Relaxed point defects in CaBaSiO4 (Pnma)

Each is one defect in a periodic cell, named by the atoms that it adds and removes. Nearby atoms may have rearranged, and its site needn't be the most stable one. Unless it was free, the lattice is the bulk crystal's, which may come from another functional.

O in place of one Ca atom (Ba16Ca15O65Si16, charge -1, atomic moments summing to 0.9 μB), loosely relaxed in r2SCAN:
112
Lattice="0 -7.3443 -10.1318 0 7.3443 -10.1318 12.1732 -7.3443 0" pbc="T T T"
O 7.857 -4.212 -19.25
O 12.013 -6.405 -18.937
Ba 2.676 -1.852 -17.993
Ca 6.126 -3.659 -17.735
Ba 9.449 -5.544 -17.404
O 10.317 -7.929 -16.74
O 0.437 -1.856 -16.589
O 0.572 1.835 -16.578
O 6.907 -5.522 -16.385
O 6.671 -1.845 -16.384
O 4.392 -3.164 -16.233
O 4.389 -0.55 -16.177
Si 5.197 -1.861 -15.627
Ca 12.107 -7.38 -15.225
Si 7.036 -5.509 -14.759
Ba 8.845 -1.808 -14.814
O 7.83 -6.823 -14.177
O 7.831 -4.19 -14.187
O 5.553 -5.517 -14.027
O 5.331 -1.878 -14.005
O 11.365 -9.149 -13.869
O 11.646 -5.527 -13.88
O 1.84 -4.136 -13.908
O 1.735 0.486 -13.757
O 1.771 3.116 -13.729
Si 1.082 -5.404 -13.157
Si 0.96 1.809 -13.147
Ba 2.69 -1.842 -12.982
Ca 6.048 -7.37 -12.698
Ca 6.065 -3.702 -12.654
Ca 6.117 -0.031 -12.657
Ba 9.487 -5.487 -12.368
Si 11.208 -9.133 -12.257
Si 11.227 -1.828 -12.279
O 10.121 -0.661 -12.038
O 10.425 -10.454 -11.675
O 10.399 -7.834 -11.664
O 10.477 -3.208 -11.736
O 1.059 -5.158 -11.568
O 0.521 -1.768 -11.522
O 0.838 1.81 -11.524
O 6.61 -9.205 -11.354
O 0.457 5.566 -11.449
O 6.846 -5.545 -11.328
O 6.582 -1.876 -11.332
O 6.854 1.814 -11.296
O 4.325 -0.541 -11.157
O 4.346 -7.886 -11.147
O 4.298 -3.176 -11.128
Si 5.149 -9.196 -10.57
Si 5.117 -1.861 -10.572
Ba 3.406 -5.572 -10.403
Ba 3.407 1.818 -10.43
Ca 0.047 -3.592 -10.247
Ca 0.006 0.03 -10.166
Ca 0.002 3.726 -10.158
Ba 8.856 -1.775 -9.953
Ba 8.779 -9.185 -9.845
Si 7.048 -5.515 -9.711
Si 7.032 1.822 -9.68
O 11.167 -12.974 -9.507
O 7.866 -4.194 -9.178
O 7.852 -6.832 -9.134
O 7.822 0.51 -9.09
O 5.33 -9.181 -8.952
O 5.267 -1.845 -8.951
O 5.593 -5.501 -8.925
O 5.564 1.837 -8.906
O 11.395 -9.145 -8.803
O 11.672 -5.518 -8.841
O 11.107 -2.23 -8.695
O 1.517 -4.206 -8.642
O 1.77 0.506 -8.624
O 1.785 3.132 -8.623
O 2.378 -6.627 -8.094
Si 0.957 1.827 -8.065
Si 1.182 -5.597 -7.921
Ba 2.661 -1.856 -7.911
Ca 6.099 -7.336 -7.587
Ca 6.135 -3.667 -7.623
Ca 6.088 -0.038 -7.601
Ba 9.532 -5.49 -7.361
Si 11.232 -9.17 -7.179
Si 11.086 -1.954 -7.123
O 10.43 -10.507 -6.642
O 10.436 -7.864 -6.569
O 0.535 -1.838 -6.426
O 0.768 1.823 -6.45
O 10.328 -3.205 -6.346
O 6.899 -5.495 -6.239
O 6.588 -1.856 -6.246
O 4.321 -3.194 -6.134
O 4.305 -0.566 -6.119
Si 5.097 -1.879 -5.52
Ba 3.417 1.82 -5.46
Ba 3.431 -5.559 -5.368
Ca 12.171 -11.009 -5.069
Ca 12.166 -3.678 -5.071
Ca 0.041 0.003 -5.041
Ba 8.723 -1.873 -4.692
Si 7.043 -5.519 -4.616
O 7.84 -6.833 -4.051
O 7.813 -4.209 -3.998
O 5.557 -5.548 -3.87
O 5.237 -1.876 -3.899
O 11.543 -9.222 -3.765
O 11.74 -5.485 -3.694
O 1.857 0.589 -3.556
Ba 2.57 -1.821 -2.741
Ca 6.045 -3.706 -2.533
Ba 9.562 -5.548 -2.201
O 4.33 -3.166 -0.984

O in place of one Ca atom (Ba16Ca15O65Si16, charge -3, atomic moments summing to 0.9 μB), loosely relaxed in r2SCAN:
112
Lattice="0 -7.3443 -10.1318 0 7.3443 -10.1318 12.1732 -7.3443 0" pbc="T T T"
O 7.818 -4.198 -19.272
Ba 2.567 -1.79 -18.111
Ca 6.101 -3.677 -17.72
Ba 9.623 -5.548 -17.551
O 10.266 -7.952 -16.69
O 0.386 -1.864 -16.606
O 0.673 1.88 -16.481
O 6.938 -5.498 -16.359
O 6.578 -1.847 -16.376
O 4.319 -3.178 -16.287
O 4.305 -0.549 -16.231
Si 5.083 -1.87 -15.656
Ca 12.125 -7.365 -15.244
Ca 0.025 -3.659 -15.198
Ba 8.747 -1.842 -14.864
Ba 8.728 -9.207 -14.72
Si 7.044 -5.505 -14.735
O 7.837 -6.809 -14.128
O 7.811 -4.19 -14.12
O 5.547 -5.517 -14.024
O 1.914 -4.084 -13.998
O 5.207 -1.89 -14.029
O 11.396 -9.154 -13.802
O 11.68 -5.528 -13.849
O 1.715 0.393 -13.731
O 1.897 2.995 -13.654
Si 1.165 -5.291 -13.14
Si 0.993 1.74 -13.115
Ba 2.621 -1.904 -12.843
Ca 6.043 -7.339 -12.657
Ca 6.005 -0.013 -12.694
Ca 6.018 -3.7 -12.647
Ba 9.532 -5.402 -12.358
Si 11.193 -9.167 -12.189
Si 11.4 -1.631 -12.222
O 10.474 -2.994 -11.805
O 10.384 -10.484 -11.633
O 10.366 -7.849 -11.639
O 1.213 -4.914 -11.583
O 0.816 1.732 -11.493
O 0.471 -1.8 -11.401
O 6.569 -1.835 -11.367
O 6.622 -9.197 -11.349
O 6.883 -5.524 -11.306
O 6.813 1.806 -11.306
O 10.774 -0.368 -11.193
O 0.613 5.497 -11.243
O 4.372 -7.872 -11.094
O 4.336 -3.177 -11.064
O 4.304 -0.533 -11.095
Si 5.17 -9.189 -10.544
Si 5.136 -1.842 -10.542
Ba 3.37 1.846 -10.397
Ba 3.339 -5.585 -10.288
Ca 12.136 -7.349 -10.1
Ca 0.016 -3.702 -10.096
Ca 12.096 -3.62 -10.146
Ba 8.853 -1.766 -9.994
Ba 8.76 -9.179 -9.834
Si 7.06 -5.507 -9.687
Si 7.009 1.823 -9.691
O 7.847 -6.828 -9.1
O 7.877 -4.187 -9.149
O 7.832 0.524 -9.124
O 5.361 -9.18 -8.93
O 5.602 -5.493 -8.908
O 5.345 -1.816 -8.928
O 5.554 1.817 -8.892
O 11.745 -12.846 -8.783
O 11.618 -5.542 -8.81
O 11.316 -9.147 -8.725
O 10.969 -2.343 -8.622
O 1.74 0.525 -8.597
O 1.712 3.136 -8.614
O 1.74 -4.101 -8.498
O 2.068 -6.658 -8.222
Si 0.976 -5.476 -7.965
Si 0.904 1.829 -8.031
Ba 2.685 -1.806 -7.845
Ca 6.076 -7.342 -7.576
Ca 6.134 -3.654 -7.606
Ca 6.17 -0.016 -7.559
Ba 9.516 -5.472 -7.292
Si 11.217 -9.14 -7.094
Si 11.012 -1.986 -7.067
O 10.445 -10.478 -6.507
O 10.392 -7.845 -6.5
O 0.526 -1.761 -6.38
O 0.719 1.827 -6.419
O 6.84 -5.491 -6.245
O 10.288 -3.216 -6.225
O 6.645 -1.858 -6.226
O 4.362 -3.166 -6.086
O 4.386 -0.538 -6.086
Ba 3.344 -5.554 -5.477
Si 5.159 -1.86 -5.489
Ba 3.392 1.816 -5.476
Ca 0.102 -3.647 -5.01
Ca 12.069 -7.382 -4.774
Si 6.96 -5.512 -4.619
O 7.706 -6.851 -4.062
O 7.767 -4.22 -4.011
O 5.472 -5.501 -3.881
O 5.311 -1.847 -3.871
O 11.8 -5.355 -3.606
O 0.044 -1.969 -3.553
O 1.903 0.666 -3.475
O 10.298 -7.983 -3.08
Ba 2.556 -1.826 -2.714
Ca 6.03 -3.701 -2.522
Ba 9.569 -5.64 -2.253
O 4.356 -3.167 -0.941

O in place of one Ca atom (Ba16Ca15O65Si16, charge +1, atomic moments summing to 0.9 μB), loosely relaxed in r2SCAN:
112
Lattice="0 -7.3443 -10.1318 0 7.3443 -10.1318 12.1732 -7.3443 0" pbc="T T T"
O 7.842 -4.212 -19.301
Ba 2.706 -1.829 -18.118
Ca 6.102 -3.678 -17.76
Ba 9.494 -5.461 -17.521
O 10.336 -7.808 -16.784
O 0.457 -1.743 -16.69
O 0.673 1.91 -16.483
O 6.917 -5.512 -16.399
O 6.595 -1.861 -16.404
O 4.321 -3.167 -16.298
O 4.318 -0.546 -16.24
Si 5.108 -1.867 -15.669
Ca 12.121 -7.312 -15.193
Ca 12.163 -3.672 -15.161
Ba 8.726 -1.855 -14.92
Si 7.045 -5.523 -14.775
O 7.849 -6.835 -14.188
O 7.827 -4.209 -14.17
O 5.556 -5.538 -14.046
O 1.796 -4.102 -13.989
O 5.248 -1.881 -14.049
O 11.34 -9.186 -13.907
O 11.631 -5.482 -13.825
O 1.724 0.506 -13.734
O 1.751 3.148 -13.686
Si 1.039 -5.338 -13.198
Si 0.96 1.825 -13.118
Ba 2.654 -1.864 -12.949
Ca 6.092 -7.357 -12.685
Ca 6.025 -3.712 -12.692
Ca 6.041 -0.026 -12.691
Ba 9.446 -5.495 -12.357
Si 11.185 -9.188 -12.279
Si 11.353 -1.838 -12.019
O 10.393 -10.507 -11.688
O 10.386 -7.872 -11.697
O 1.036 -5.084 -11.613
O 10.382 -3.065 -11.565
O 0.479 -1.827 -11.519
O 0.826 1.775 -11.496
O 0.665 5.265 -11.489
O 6.634 -9.202 -11.361
O 6.568 -1.869 -11.379
O 6.838 -5.531 -11.321
O 6.869 1.794 -11.339
O 4.358 -7.896 -11.17
O 4.302 -3.187 -11.132
O 4.308 -0.545 -11.138
O 10.725 -0.548 -10.96
Si 5.167 -9.207 -10.596
Si 5.107 -1.869 -10.581
Ba 3.363 -5.587 -10.443
Ba 3.416 1.831 -10.422
Ca 0.032 -3.657 -10.177
Ca 0.004 -0.043 -10.152
Ca 0.039 3.53 -10.189
Ba 8.769 -9.19 -9.871
Ba 8.544 -1.912 -9.763
Si 6.997 -5.557 -9.703
O 11.373 -0.489 -9.671
Si 7.024 1.815 -9.722
O 7.821 -6.864 -9.14
O 7.801 -4.251 -9.11
O 7.827 0.507 -9.136
O 5.323 -9.202 -8.976
O 5.331 -1.858 -8.967
O 5.537 -5.56 -8.93
O 11.205 -1.852 -8.925
O 5.565 1.825 -8.937
O 11.741 -12.804 -8.788
O 11.625 -5.562 -8.833
O 11.441 -9.183 -8.732
O 1.752 0.517 -8.601
O 1.696 3.145 -8.595
O 1.745 -4.135 -8.519
O 2.01 -6.66 -8.305
Si 0.91 1.809 -8.042
Si 0.968 -5.467 -7.949
Ba 2.691 -1.791 -7.834
Ca 6.082 -7.376 -7.602
Ca 6.045 -3.735 -7.597
Ca 6.103 -0.004 -7.598
Ba 9.46 -5.554 -7.342
Si 11.139 -1.744 -7.196
Si 11.244 -9.161 -7.114
O 10.384 -3.111 -6.784
O 10.418 -7.859 -6.555
O 10.441 -10.482 -6.543
O 0.71 1.823 -6.433
O 6.625 -1.878 -6.312
O 0.516 -1.804 -6.286
O 6.913 -5.552 -6.237
O 4.337 -3.172 -6.072
O 4.365 -0.546 -6.08
Si 5.167 -1.867 -5.519
Ba 3.412 1.844 -5.454
Ba 3.394 -5.548 -5.389
Ca 12.151 -3.639 -5.186
Ca 12.133 -7.267 -5.004
Ba 8.704 -1.858 -4.755
Si 7.065 -5.546 -4.615
O 7.852 -6.859 -4.005
O 7.885 -4.238 -4.038
O 5.575 -5.527 -3.891
O 5.368 -1.863 -3.907
O 11.685 -5.392 -3.716
O 1.788 0.622 -3.544
O 11.143 -8.719 -3.408
Ba 2.73 -1.794 -2.853
Ca 6.105 -3.705 -2.545
Ba 9.557 -5.554 -2.229
O 4.358 -3.175 -1.034

O in place of one Si atom (Ba16Ca16O65Si15, charge -2), loosely relaxed in r2SCAN:
112
Lattice="0 -7.3443 -10.1318 0 7.3443 -10.1318 12.1732 -7.3443 0" pbc="T T T"
O 7.734 -4.181 -19.274
Ba 2.689 -1.856 -18.04
Ba 9.616 -5.501 -17.662
Ca 6.117 -3.653 -17.692
O 10.397 -7.857 -16.691
O 0.493 -1.816 -16.548
O 0.752 1.925 -16.493
O 6.907 -5.496 -16.39
O 6.628 -1.807 -16.362
O 4.398 -3.171 -16.157
O 4.347 -0.516 -16.195
Si 5.151 -1.825 -15.607
Ca 12.167 -11.002 -15.195
Ca 12.165 -7.342 -15.194
Ba 8.778 -9.198 -14.854
Ba 8.761 -1.818 -14.87
Si 7.068 -5.493 -14.776
O 7.887 -6.806 -14.208
O 7.824 -4.171 -14.166
O 5.59 -5.533 -14.018
O 5.293 -1.82 -13.985
O 11.699 -5.468 -13.906
O 11.455 -9.137 -13.825
O 1.789 -4.156 -13.801
O 1.776 0.55 -13.683
O 1.799 3.202 -13.642
Si 1.003 -5.437 -13.117
Si 0.984 1.876 -13.112
Ba 2.667 -1.847 -12.926
Ca 6.17 -7.356 -12.697
Ca 6.065 0.006 -12.652
Ca 6.051 -3.699 -12.642
Ba 9.512 -5.525 -12.414
Si 11.114 -1.891 -12.269
Si 11.267 -9.165 -12.202
O 10.259 -0.602 -11.772
O 10.402 -10.435 -11.676
O 10.337 -3.214 -11.673
O 10.482 -7.828 -11.646
O 0.943 -5.36 -11.511
O 0.789 1.852 -11.494
O 0.38 5.465 -11.51
O 6.732 -9.236 -11.379
O 0.546 -1.865 -11.414
O 6.937 -5.494 -11.306
O 6.569 -1.847 -11.329
O 6.715 1.836 -11.285
O 4.583 -7.82 -11.191
O 4.292 -3.149 -11.122
O 4.305 -0.514 -11.111
Si 5.281 -9.156 -10.565
Si 5.105 -1.842 -10.555
Ba 3.405 1.869 -10.434
Ba 3.368 -5.681 -10.312
Ca 12.169 -14.629 -10.139
Ca 12.136 -3.639 -10.12
Ca 0.025 -0.006 -10.129
Ca 12.093 -11.175 -10.044
Ba 8.745 -1.777 -9.869
Ba 8.809 -9.223 -9.816
O 10.773 -12.876 -9.671
Si 7.083 -5.498 -9.684
Si 6.92 1.845 -9.671
O 2.071 -7.607 -9.584
O 7.89 -6.815 -9.113
O 7.874 -4.174 -9.104
O 7.702 0.509 -9.132
O 5.468 -9.141 -8.951
O 5.621 -5.497 -8.907
O 5.282 -1.843 -8.934
O 5.47 1.856 -8.858
O 11.412 -9.141 -8.757
O 11.645 -5.523 -8.808
O 11.272 -1.877 -8.763
O 1.76 0.514 -8.597
O 1.735 3.134 -8.633
O 1.656 -4.289 -8.307
Si 0.939 1.828 -8.042
Ba 2.673 -1.85 -7.879
O 1.453 -5.584 -7.652
Ca 6.121 -7.333 -7.581
Ca 6.12 -3.661 -7.591
Ca 6.083 0.01 -7.562
Ba 9.502 -5.493 -7.301
Si 11.233 -9.138 -7.141
Si 11.179 -1.834 -7.146
O 10.441 -10.466 -6.593
O 10.415 -7.835 -6.559
O 10.393 -3.142 -6.518
O 0.531 -1.767 -6.376
O 0.761 1.839 -6.424
O 6.915 -5.497 -6.23
O 6.602 -1.829 -6.227
O 4.342 -3.165 -6.109
O 4.305 -0.543 -6.103
Si 5.11 -1.846 -5.498
Ba 3.376 -5.488 -5.404
Ba 3.416 1.828 -5.381
Ca 0.025 -3.598 -5.053
Ca 12.144 -7.316 -5
Si 7.042 -5.506 -4.602
O 7.816 -6.824 -4.015
O 7.813 -4.18 -4.02
O 5.541 -5.512 -3.887
O 5.244 -1.837 -3.88
O 11.318 -9.227 -3.756
O 11.669 -5.461 -3.678
O 1.769 0.562 -3.56
Ca 6.05 -3.681 -2.547
Ba 2.649 -1.703 -2.495
Ba 9.517 -5.493 -1.967
O 4.405 -3.112 -0.936

O in place of one Si atom (Ba16Ca16O65Si15, charge -4), relaxed in r2SCAN:
112
Lattice="0 -7.3443 -10.1318 0 7.3443 -10.1318 12.1732 -7.3443 0" pbc="T T T"
O 7.716 -4.187 -19.271
Ba 2.657 -1.811 -18.045
Ba 9.669 -5.493 -17.687
Ca 6.098 -3.679 -17.701
O 10.4 -7.876 -16.747
O 0.493 -1.862 -16.512
O 6.905 -5.543 -16.417
O 6.631 -1.847 -16.371
O 0.733 1.764 -16.415
O 4.395 -3.203 -16.181
O 4.363 -0.554 -16.225
Si 5.144 -1.86 -15.614
Ca 0.03 0.014 -15.201
Ca 12.15 -10.981 -15.147
Si 7.063 -5.54 -14.806
Ba 8.77 -1.841 -14.825
O 7.839 -6.85 -14.196
O 7.869 -4.225 -14.237
O 5.588 -5.521 -14.043
O 5.308 -1.852 -13.998
O 11.254 -9.039 -13.912
O 11.692 -5.524 -13.806
O 1.769 -4.213 -13.769
O 1.773 0.441 -13.561
O 1.811 3.105 -13.579
Si 0.975 -5.524 -13.157
Si 0.982 1.786 -13.043
Ca 6.097 -7.336 -12.665
Ca 6.163 -3.688 -12.708
Ca 6.059 -0.016 -12.682
Ba 9.501 -5.473 -12.427
Ba 2.606 -2.085 -12.37
Si 11.006 -9.083 -12.3
Si 11.224 -1.88 -12.221
O 10.083 -10.352 -11.885
O 10.359 -0.601 -11.721
O 10.282 -7.762 -11.638
O 0.886 -5.546 -11.561
O 10.439 -3.202 -11.627
O 0.249 -1.833 -11.529
O 0.502 5.489 -11.45
O 6.619 -9.217 -11.371
O 6.788 -1.795 -11.4
O 0.802 1.792 -11.419
O 6.959 -5.548 -11.313
O 6.723 1.834 -11.291
O 4.402 -7.865 -11.206
O 4.68 -3.243 -11.14
O 4.476 -0.581 -11.041
Si 5.157 -9.177 -10.587
Si 5.353 -1.889 -10.552
Ba 3.401 1.772 -10.426
Ba 3.285 -5.464 -10.231
Ca 0.015 -3.725 -10.152
Ca 12.145 -7.427 -10.103
Ca 0.036 -7.222 -10.056
Ca 0.016 3.666 -10.114
O 2.114 -3.162 -9.924
Ba 8.726 -9.23 -9.841
Ba 8.82 -1.783 -9.807
O 10.797 -12.814 -9.696
Si 7.089 -5.526 -9.691
Si 6.929 1.828 -9.677
O 7.873 -6.847 -9.095
O 7.912 -4.213 -9.13
O 7.743 0.513 -9.146
O 5.363 -9.168 -8.971
O 1.956 -7.17 -9.028
O 5.636 -5.514 -8.909
O 5.571 -1.893 -8.943
O 5.478 1.821 -8.867
O 11.641 -5.546 -8.803
O 11.348 -1.927 -8.752
O 11.249 -9.152 -8.743
O 1.737 0.464 -8.581
O 1.758 3.09 -8.62
Si 0.938 1.791 -8.038
Ba 2.566 -2.061 -7.806
Ca 6.096 -7.363 -7.592
Ca 6.151 -3.701 -7.576
Ca 6.107 -0.036 -7.582
Ba 9.504 -5.506 -7.306
Si 11.127 -9.152 -7.123
Si 11.2 -1.861 -7.139
O 1.461 -4.409 -6.834
O 10.383 -10.491 -6.54
O 10.283 -7.862 -6.529
O 10.391 -3.164 -6.526
O 0.415 -1.709 -6.384
O 0.735 1.837 -6.421
O 6.937 -5.548 -6.234
O 6.641 -1.853 -6.237
O 4.418 -3.215 -6.063
O 4.369 -0.554 -6.068
Si 5.159 -1.871 -5.494
Ba 3.317 -5.575 -5.377
Ba 3.396 1.814 -5.412
Ca 0.092 -3.695 -5.119
Ca 12.08 -7.328 -5.032
Ba 8.751 -1.871 -4.727
Si 7.051 -5.533 -4.605
O 7.834 -6.844 -4.01
O 7.811 -4.202 -4.036
O 5.556 -5.532 -3.889
O 5.293 -1.852 -3.872
O 11.408 -9.244 -3.71
O 11.634 -5.483 -3.71
O 1.735 0.501 -3.666
Ba 2.653 -1.799 -2.729
Ca 6.064 -3.698 -2.546
Ba 9.526 -5.524 -1.944
O 4.328 -3.16 -0.975

O in place of one Si atom (Ba16Ca16O65Si15, charge -1, atomic moments summing to 0.8 μB), relaxed in r2SCAN:
112
Lattice="0 -7.3443 -10.1318 0 7.3443 -10.1318 12.1732 -7.3443 0" pbc="T T T"
O 7.726 -4.176 -19.267
Ba 2.72 -1.924 -17.996
Ca 6.109 -3.669 -17.693
Ba 9.593 -5.498 -17.646
O 10.431 -7.864 -16.726
O 0.517 -1.858 -16.557
O 0.772 1.943 -16.623
O 6.885 -5.507 -16.374
O 6.624 -1.824 -16.368
O 4.365 -3.158 -16.168
O 4.343 -0.525 -16.195
Si 5.152 -1.829 -15.607
Ca 0.015 -0.022 -15.234
Ba 8.783 -9.189 -14.874
Ba 8.782 -1.826 -14.87
Si 7.051 -5.505 -14.759
O 7.848 -6.822 -14.175
O 7.829 -4.184 -14.164
O 5.571 -5.517 -13.999
O 5.299 -1.829 -13.988
O 11.682 -5.501 -13.948
O 11.448 -9.131 -13.849
O 1.785 -4.177 -13.762
O 1.764 0.523 -13.704
O 1.772 3.162 -13.678
Si 1.002 -5.474 -13.111
Si 0.958 1.84 -13.135
Ba 2.664 -1.846 -12.933
Ca 6.106 -7.349 -12.671
Ca 6.078 -3.685 -12.651
Ca 6.084 -0.001 -12.647
Ba 9.511 -5.513 -12.406
Si 11.253 -9.158 -12.227
Si 11.225 -1.863 -12.24
O 10.388 -10.434 -11.706
O 10.465 -7.827 -11.662
O 10.441 -3.198 -11.678
O 10.354 -0.588 -11.73
O 0.945 -5.433 -11.496
O 0.771 1.828 -11.518
O 0.502 5.52 -11.458
O 0.53 -1.868 -11.433
O 6.631 -9.19 -11.337
O 6.894 -5.512 -11.306
O 6.59 -1.852 -11.32
O 6.741 1.833 -11.286
O 4.387 -7.853 -11.166
O 4.314 -3.156 -11.12
O 4.318 -0.53 -11.122
Si 5.165 -9.169 -10.562
Si 5.124 -1.844 -10.55
Ba 3.415 -5.568 -10.388
Ba 3.402 1.837 -10.446
Ca 12.084 -14.578 -10.12
Ca 12.056 -11.159 -10.083
Ca 12.164 -3.66 -10.135
Ca 0.007 -0.016 -10.132
Ba 8.77 -1.791 -9.865
Ba 8.785 -9.219 -9.849
O 10.756 -12.864 -9.673
Si 7.063 -5.509 -9.686
Si 6.931 1.839 -9.67
O 7.861 -6.828 -9.112
O 7.862 -4.186 -9.12
O 7.715 0.505 -9.127
O 1.91 -7.162 -9.004
O 5.331 -9.159 -8.943
O 5.595 -5.501 -8.914
O 5.284 -1.85 -8.93
O 5.473 1.845 -8.87
O 11.386 -9.157 -8.768
O 11.647 -5.519 -8.813
O 11.322 -1.879 -8.783
O 1.754 0.512 -8.608
O 1.746 3.127 -8.633
O 1.627 -4.226 -8.403
Si 0.939 1.824 -8.044
Ba 2.688 -1.81 -7.867
Ca 6.099 -7.341 -7.584
O 1.714 -5.404 -7.597
Ca 6.118 -3.672 -7.586
Ca 6.087 0.006 -7.564
Ba 9.497 -5.501 -7.31
Si 11.225 -9.148 -7.151
Si 11.205 -1.853 -7.166
O 10.435 -10.471 -6.582
O 10.414 -7.843 -6.565
O 10.403 -3.152 -6.547
O 0.529 -1.78 -6.392
O 0.768 1.841 -6.426
O 6.906 -5.51 -6.222
O 6.61 -1.838 -6.239
O 4.341 -3.167 -6.088
O 4.316 -0.545 -6.075
Si 5.131 -1.853 -5.494
Ba 3.417 1.822 -5.374
Ba 3.432 -5.513 -5.34
Ca 0.014 -3.612 -5.072
Ca 12.149 -7.314 -5.027
Ca 12.155 -3.674 -5.049
Si 7.061 -5.51 -4.595
O 7.838 -6.831 -4.014
O 7.834 -4.182 -4.021
O 5.569 -5.511 -3.859
O 5.277 -1.847 -3.876
O 11.422 -9.205 -3.728
O 11.671 -5.486 -3.672
O 1.778 0.541 -3.571
Ba 2.666 -1.795 -2.757
Ca 6.083 -3.678 -2.524
Ba 9.512 -5.5 -1.996
O 4.337 -3.135 -0.982

O in place of one Si atom (Ba16Ca16O65Si15, charge -3, atomic moments summing to 0.9 μB), relaxed in r2SCAN:
112
Lattice="0 -7.3443 -10.1318 0 7.3443 -10.1318 12.1732 -7.3443 0" pbc="T T T"
O 7.729 -4.191 -19.263
Ba 2.679 -1.826 -18.042
Ba 9.633 -5.507 -17.664
Ca 6.101 -3.68 -17.699
O 10.403 -7.877 -16.714
O 0.494 -1.858 -16.531
O 0.71 1.776 -16.514
O 6.895 -5.523 -16.388
O 6.639 -1.84 -16.381
O 4.366 -0.547 -16.209
O 4.398 -3.193 -16.148
Si 5.166 -1.848 -15.614
Ca 12.157 -11.009 -15.187
Ca 0.008 0.012 -15.222
Ba 8.783 -9.205 -14.842
Si 7.054 -5.521 -14.774
Ba 8.764 -1.844 -14.842
O 7.855 -6.833 -14.186
O 7.833 -4.202 -14.178
O 5.576 -5.53 -14.013
O 5.322 -1.83 -13.995
O 11.407 -9.11 -13.868
O 11.673 -5.506 -13.854
O 1.773 -4.201 -13.779
O 1.763 0.499 -13.653
O 1.784 3.146 -13.644
Si 0.973 -5.502 -13.152
Si 0.968 1.831 -13.094
Ba 2.668 -1.9 -12.855
Ca 6.124 -7.352 -12.664
Ca 6.084 -3.698 -12.653
Ca 6.086 -0.005 -12.66
Ba 9.505 -5.511 -12.398
Si 11.21 -9.141 -12.248
Si 11.201 -1.887 -12.241
O 10.325 -10.414 -11.76
O 10.437 -7.814 -11.654
O 10.325 -0.612 -11.747
O 0.874 -5.499 -11.555
O 10.424 -3.214 -11.647
O 0.483 -1.858 -11.473
O 0.804 1.821 -11.471
O 0.48 5.491 -11.476
O 6.669 -9.231 -11.359
O 6.928 -5.517 -11.313
O 6.631 -1.835 -11.332
O 6.758 1.82 -11.286
O 4.443 -7.899 -11.219
O 4.393 -3.161 -11.189
O 4.35 -0.529 -11.126
Si 5.199 -9.2 -10.585
Si 5.154 -1.856 -10.566
Ba 3.398 1.816 -10.431
Ba 3.331 -5.605 -10.334
Ca 12.124 -11.148 -10.109
Ca 0.024 -7.241 -10.068
Ca 0.016 -0.049 -10.116
Ca 0 3.683 -10.12
Ba 8.785 -1.785 -9.854
Ba 8.783 -9.238 -9.843
O 10.76 -12.862 -9.679
Si 7.076 -5.515 -9.693
Si 6.939 1.824 -9.67
O 1.972 -3.773 -9.188
O 1.976 -7.251 -9.109
O 7.881 -6.834 -9.125
O 7.875 -4.191 -9.123
O 7.725 0.496 -9.125
O 5.379 -9.18 -8.968
O 5.621 -5.52 -8.919
O 5.318 -1.857 -8.945
O 5.481 1.826 -8.872
O 11.295 -9.119 -8.756
O 11.644 -5.537 -8.812
O 11.307 -1.911 -8.76
O 1.755 0.495 -8.591
O 1.744 3.116 -8.627
Si 0.939 1.811 -8.044
Ba 2.621 -1.914 -7.731
Ca 6.105 -7.36 -7.605
Ca 6.09 -3.681 -7.606
Ca 6.092 -0.02 -7.571
Ba 9.488 -5.496 -7.315
Si 11.147 -9.129 -7.14
Si 11.191 -1.859 -7.144
O 1.42 -4.409 -6.827
O 10.391 -10.476 -6.582
O 10.302 -7.846 -6.541
O 10.388 -3.16 -6.523
O 0.429 -1.701 -6.375
O 0.748 1.833 -6.427
O 6.658 -1.854 -6.253
O 6.914 -5.528 -6.239
O 4.407 -3.177 -6.036
O 4.397 -0.533 -6.014
Si 5.195 -1.86 -5.469
Ba 3.358 -5.539 -5.413
Ba 3.407 1.819 -5.395
Ca 0.032 -3.66 -5.118
Ca 12.077 -7.32 -5.022
Si 7.054 -5.526 -4.612
O 7.835 -6.841 -4.022
O 7.833 -4.202 -4.039
O 5.563 -5.526 -3.881
O 5.355 -1.856 -3.854
O 11.382 -9.247 -3.73
O 11.64 -5.476 -3.719
O 1.739 0.515 -3.637
Ba 2.667 -1.796 -2.721
Ca 6.088 -3.705 -2.542
Ba 9.552 -5.522 -1.959
O 4.369 -3.175 -0.986
